Relaxed surfaces of PtIn (P63/mmc)

Miller indices refer to the conventional cell with roughly a = 4.2 Å, c = 5.5 Å. A slab's termination, or an adsorbate's site, needn't be the most stable one. Unless it was free, the lattice is the bulk crystal's, which may come from another functional.

A (10-10) slab with CO2H added as an adsorbate (CHIn8O2Pt8), relaxed in RPBE with the first 8 atoms held:
20
Lattice="4.2024 5.6357 0 -4.2024 5.6357 0 0 0 20.4057" pbc="T T F"
In 0 4.227 6.138
In 0 9.862 6.138
Pt -2.101 5.677 7.139
Pt 2.101 5.677 7.139
Pt -2.101 8.412 7.139
Pt 2.101 8.412 7.139
In 0 1.409 8.4
In 0 7.045 8.4
In -2.143 4.263 9.486
In 2.095 4.256 9.514
Pt -0.055 2.902 10.739
Pt -0.043 5.605 10.76
Pt -0.004 8.525 10.757
Pt 0.005 11.236 11.03
In 2.04 7.088 11.734
In -2.098 7.171 11.733
C 3.839 5.205 13.017
H -3.047 4.101 13.196
O 2.857 5.714 13.589
O 0.483 10.12 13.794

A (10-10) slab with CO2H added as an adsorbate (CHIn8O2Pt8), relaxed in RPBE with the first 8 atoms held:
20
Lattice="4.2024 5.6357 0 -4.2024 5.6357 0 0 0 20.4057" pbc="T T F"
In 0 4.227 6.138
In 0 9.862 6.138
Pt -2.101 5.677 7.139
Pt 2.101 5.677 7.139
Pt -2.101 8.412 7.139
Pt 2.101 8.412 7.139
In 0 1.409 8.4
In 0 7.045 8.4
In -2.09 4.195 9.522
In 2.101 4.194 9.483
Pt 0.036 5.571 10.727
Pt -0.029 11.214 10.748
Pt -0.031 8.483 10.773
Pt 0.084 2.863 11.096
In 2.076 7.051 11.745
In -2.057 6.86 11.774
H 1.949 4.058 12.853
C 0.076 3.678 13.003
O 1.269 4.074 13.559
O -0.924 3.668 13.693

A (10-10) slab with CO2H added as an adsorbate (CHIn8O2Pt8), relaxed in RPBE with the first 8 atoms held:
20
Lattice="4.2024 5.6357 0 -4.2024 5.6357 0 0 0 20.4057" pbc="T T F"
In 0 4.227 6.138
In 0 9.862 6.138
Pt -2.101 5.677 7.139
Pt 2.101 5.677 7.139
Pt -2.101 8.412 7.139
Pt 2.101 8.412 7.139
In 0 1.409 8.4
In 0 7.045 8.4
In -2.101 4.227 9.503
In 2.101 4.227 9.503
Pt 0 5.554 10.701
Pt 0 8.536 10.701
Pt 0 2.856 10.827
Pt 0 11.234 10.827
In -2.033 7.045 11.785
In 2.033 7.045 11.785
O -1.158 7.045 13.921
O 1.158 7.045 13.921
C 0 7.045 14.447
H 0 7.045 15.56

A (10-10) slab with CO2H added as an adsorbate (CHIn8O2Pt8), relaxed in RPBE with the first 8 atoms held:
20
Lattice="4.2024 5.6357 0 -4.2024 5.6357 0 0 0 20.4057" pbc="T T F"
In 0 4.227 6.138
In 0 9.862 6.138
Pt -2.101 5.677 7.139
Pt 2.101 5.677 7.139
Pt -2.101 8.412 7.139
Pt 2.101 8.412 7.139
In 0 1.409 8.4
In 0 7.045 8.4
In -2.099 4.218 9.503
In 2.103 4.236 9.504
Pt -0.025 2.871 10.762
Pt 0.028 5.583 10.763
Pt 0.029 8.506 10.762
Pt -0.024 11.218 10.761
In -2.1 7.045 11.673
In 2.103 7.044 11.928
O 2.124 5.912 13.99
O 2.11 8.152 14.002
C 2.124 7.029 14.601
H 2.135 7.024 15.709
